Relaxed structures from a DFT study of atomic H adsorbed on Ru(10-15) precovered with 1.8 acac per nm²

They can include metastable forms and reference structures, such as a clean host or a free molecule. Learned potentials proposed many of the starting structures, and made any amorphous part.

A slab (C15H22O6Ru100), relaxed in rev-vdW-DF2 with the first 50 atoms held:
143
Lattice="14.2115 0 0 -6.4626 11.9131 0 0 0 25" pbc="T T F"
Ru 7.378 0.919 6
Ru 6.086 3.301 6
Ru 4.793 5.684 6
Ru 3.501 8.067 6
Ru 2.208 10.449 6
Ru 0.273 0.148 6.134
Ru -1.02 2.53 6.134
Ru -2.312 4.913 6.134
Ru -3.605 7.296 6.134
Ru -4.897 9.678 6.134
Ru 4.793 1.058 6.803
Ru 3.501 3.441 6.803
Ru 2.208 5.824 6.803
Ru 0.916 8.206 6.803
Ru -0.377 10.589 6.803
Ru 11.899 0.287 6.937
Ru 10.607 2.67 6.937
Ru 9.314 5.053 6.937
Ru 8.022 7.435 6.937
Ru 6.729 9.818 6.937
Ru 2.208 1.198 7.607
Ru 0.916 3.581 7.607
Ru -0.377 5.963 7.607
Ru -1.669 8.346 7.607
Ru -2.962 10.729 7.607
Ru 9.314 0.427 7.741
Ru 8.022 2.81 7.741
Ru 6.729 5.192 7.741
Ru 5.437 7.575 7.741
Ru 4.144 9.957 7.741
Ru -0.377 1.338 8.411
Ru -1.669 3.72 8.411
Ru -2.962 6.103 8.411
Ru -4.254 8.485 8.411
Ru -5.547 10.868 8.411
Ru 6.729 0.567 8.544
Ru 5.437 2.949 8.544
Ru 4.144 5.332 8.544
Ru 2.852 7.714 8.544
Ru 1.559 10.097 8.544
Ru 11.25 1.477 9.214
Ru 9.957 3.86 9.214
Ru 8.665 6.242 9.214
Ru 7.372 8.625 9.214
Ru 6.08 11.008 9.214
Ru 4.144 0.706 9.348
Ru 2.852 3.089 9.348
Ru 1.559 5.471 9.348
Ru 0.267 7.854 9.348
Ru -1.026 10.237 9.348
Ru 8.67 1.622 10.021
Ru 7.388 4.006 10.023
Ru 6.084 6.386 10.019
Ru 4.802 8.776 10.014
Ru 3.499 11.149 10.004
Ru 1.573 0.858 10.128
Ru 0.277 3.24 10.128
Ru -1.014 5.619 10.125
Ru -2.305 7.996 10.113
Ru -3.604 10.378 10.117
Ru 6.068 1.76 10.78
Ru 4.785 4.139 10.776
Ru 3.498 6.52 10.794
Ru 2.205 8.914 10.796
Ru 0.908 11.284 10.784
Ru 13.179 0.979 10.947
Ru 11.889 3.367 10.943
Ru 9.306 8.125 10.944
Ru 10.586 5.754 10.954
Ru 8.004 10.507 10.956
Ru 3.489 1.896 11.633
Ru -1.693 11.397 11.606
Ru 10.568 1.101 11.725
Ru 9.286 3.492 11.73
Ru 2.202 4.258 11.657
Ru 7.993 5.878 11.721
Ru 0.89 6.648 11.654
Ru 6.713 8.261 11.709
Ru -0.402 9.061 11.669
Ru 5.426 10.649 11.732
Ru -0.43 4.45 12.325
Ru -1.689 6.798 12.326
Ru -2.981 9.162 12.32
Ru -4.271 11.504 12.309
Ru 0.886 1.994 12.362
Ru 7.941 1.236 12.472
Ru 6.702 3.638 12.458
Ru 5.374 5.976 12.482
Ru 4.12 8.404 12.479
Ru 2.775 10.784 12.478
Ru 12.555 2.236 13.147
Ru 11.295 4.602 13.114
Ru 8.72 9.327 13.104
Ru 7.449 11.755 13.149
Ru 2.906 6.196 13.236
Ru 10.027 6.974 13.151
Ru 1.6 8.586 13.235
Ru 5.431 1.429 13.275
Ru 4.166 3.825 13.32
Ru 0.337 10.966 13.333
H 3.116 7.859 14.086
O 0.667 1.342 14.433
O 10.323 5.56 14.8
O 8.879 7.975 14.752
C -0.317 2.2 14.88
H 0.979 3.929 14.873
O 6.395 11.274 14.869
H 6.153 8.013 15.04
H -2.49 9.576 14.989
H 3.71 11.553 15.09
C 4.402 0.923 15.218
H 3.314 1.052 15.213
O 4.383 3.305 15.203
C 12.166 0.351 15.326
C 12.608 1.704 15.327
C 5.16 2.175 15.259
O -0.373 11.092 15.253
C -1.61 11.5 15.36
C 0.241 3.442 15.531
H 9.591 3.137 15.569
C 8.087 7.36 15.583
H 6.982 3.198 15.701
C 9.452 5.254 15.719
C -2.605 10.427 15.688
H -3.643 10.783 15.662
H -0.554 4.162 15.768
H 12.005 2.405 15.904
C 6.818 8.06 15.927
C 4.372 11.898 15.91
H 7.042 1.436 16.036
C 6.414 2.336 16.079
C 8.391 6.088 16.094
H 6.997 9.13 16.111
H 10.35 0.822 16.427
C 9.644 3.913 16.354
H 0.762 3.158 16.464
H 4.494 11.047 16.596
H -2.375 10.041 16.696
H 10.65 3.867 16.8
H 7.703 5.69 16.84
H 6.303 7.597 16.778
H 6.137 2.532 17.132
H 8.898 3.706 17.129

A slab (C15H22O6Ru100), relaxed in rev-vdW-DF2 with the first 50 atoms held:
143
Lattice="14.2115 0 0 -6.4626 11.9131 0 0 0 25" pbc="T T F"
Ru 7.378 0.919 6
Ru 6.086 3.301 6
Ru 4.793 5.684 6
Ru 3.501 8.067 6
Ru 2.208 10.449 6
Ru 0.273 0.148 6.134
Ru -1.02 2.53 6.134
Ru -2.312 4.913 6.134
Ru -3.605 7.296 6.134
Ru -4.897 9.678 6.134
Ru 4.793 1.058 6.803
Ru 3.501 3.441 6.803
Ru 2.208 5.824 6.803
Ru 0.916 8.206 6.803
Ru -0.377 10.589 6.803
Ru 11.899 0.287 6.937
Ru 10.607 2.67 6.937
Ru 9.314 5.053 6.937
Ru 8.022 7.435 6.937
Ru 6.729 9.818 6.937
Ru 2.208 1.198 7.607
Ru 0.916 3.581 7.607
Ru -0.377 5.963 7.607
Ru -1.669 8.346 7.607
Ru -2.962 10.729 7.607
Ru 9.314 0.427 7.741
Ru 8.022 2.81 7.741
Ru 6.729 5.192 7.741
Ru 5.437 7.575 7.741
Ru 4.144 9.957 7.741
Ru -0.377 1.338 8.411
Ru -1.669 3.72 8.411
Ru -2.962 6.103 8.411
Ru -4.254 8.485 8.411
Ru -5.547 10.868 8.411
Ru 6.729 0.567 8.544
Ru 5.437 2.949 8.544
Ru 4.144 5.332 8.544
Ru 2.852 7.714 8.544
Ru 1.559 10.097 8.544
Ru 11.25 1.477 9.214
Ru 9.957 3.86 9.214
Ru 8.665 6.242 9.214
Ru 7.372 8.625 9.214
Ru 6.08 11.008 9.214
Ru 4.144 0.706 9.348
Ru 2.852 3.089 9.348
Ru 1.559 5.471 9.348
Ru 0.267 7.854 9.348
Ru -1.026 10.237 9.348
Ru 8.683 1.629 10.024
Ru 7.377 3.996 10.011
Ru 6.089 6.382 10.014
Ru 4.8 8.769 10.011
Ru 3.5 11.147 10.018
Ru 1.567 0.85 10.11
Ru 0.276 3.237 10.122
Ru -1.013 5.62 10.129
Ru -2.305 8.001 10.126
Ru -3.595 10.385 10.124
Ru 6.08 1.748 10.78
Ru 4.784 4.138 10.785
Ru 3.499 6.519 10.797
Ru 2.201 8.909 10.797
Ru 0.909 11.289 10.773
Ru 13.187 0.976 10.947
Ru 10.591 5.744 10.945
Ru 9.306 8.138 10.941
Ru 11.881 3.358 10.963
Ru 8.003 10.518 10.954
Ru 3.461 1.892 11.615
Ru -1.683 11.42 11.642
Ru 10.584 1.105 11.719
Ru 9.295 3.491 11.744
Ru 2.209 4.254 11.66
Ru 7.983 5.869 11.724
Ru 0.894 6.655 11.652
Ru 6.712 8.257 11.714
Ru -0.396 9.052 11.657
Ru 5.417 10.644 11.707
Ru 0.892 2.026 12.322
Ru -0.391 4.363 12.323
Ru -3.013 9.215 12.321
Ru -4.285 11.557 12.316
Ru -1.699 6.757 12.361
Ru 7.997 1.25 12.457
Ru 6.66 3.604 12.473
Ru 5.378 5.979 12.479
Ru 4.12 8.402 12.481
Ru 2.767 10.777 12.483
Ru 12.607 2.18 13.111
Ru 9.968 7.008 13.141
Ru 8.704 9.366 13.12
Ru 7.434 11.741 13.145
Ru 11.317 4.618 13.153
Ru 2.899 6.189 13.234
Ru 1.611 8.586 13.237
Ru 5.46 1.403 13.283
Ru 4.208 3.832 13.332
Ru 0.303 10.937 13.321
H 3.124 7.856 14.089
O -1.924 6.134 14.431
O 12.743 0.812 14.759
H -1.589 8.737 14.838
O 7.603 10.239 14.771
H 10.017 1.03 14.944
O 10.246 4.182 14.877
C -2.889 7.005 14.879
H 1.463 2.256 15.018
H 6.59 7.813 15.037
H 7.591 4.431 15.058
C 4.422 0.809 15.19
O -0.066 11.381 15.2
H -2.539 11.748 15.163
C 5.884 0.74 15.268
O 3.898 3.175 15.255
C 9.562 5.193 15.308
C 10.032 6.534 15.328
C 3.557 1.92 15.358
C 11.87 0.191 15.504
C -2.318 8.254 15.507
C 6.591 9.884 15.516
H 1.835 0.622 15.668
C 2.116 1.682 15.702
H -3.112 8.975 15.75
H 7.704 1.758 15.797
C 10.644 0.958 15.859
C 8.213 4.862 15.866
H 9.432 7.25 15.893
C 6.562 8.452 15.94
C 5.571 10.766 15.895
H 10.894 1.993 16.137
C 6.669 1.672 16.155
H 6.209 2.668 16.18
H 7.698 5.736 16.283
H -1.789 7.978 16.437
H 5.669 8.209 16.528
H 7.463 8.224 16.534
H 4.783 10.351 16.523
H 10.059 0.47 16.648
H 8.32 4.087 16.64
H 1.934 2.077 16.716
H 6.686 1.258 17.18
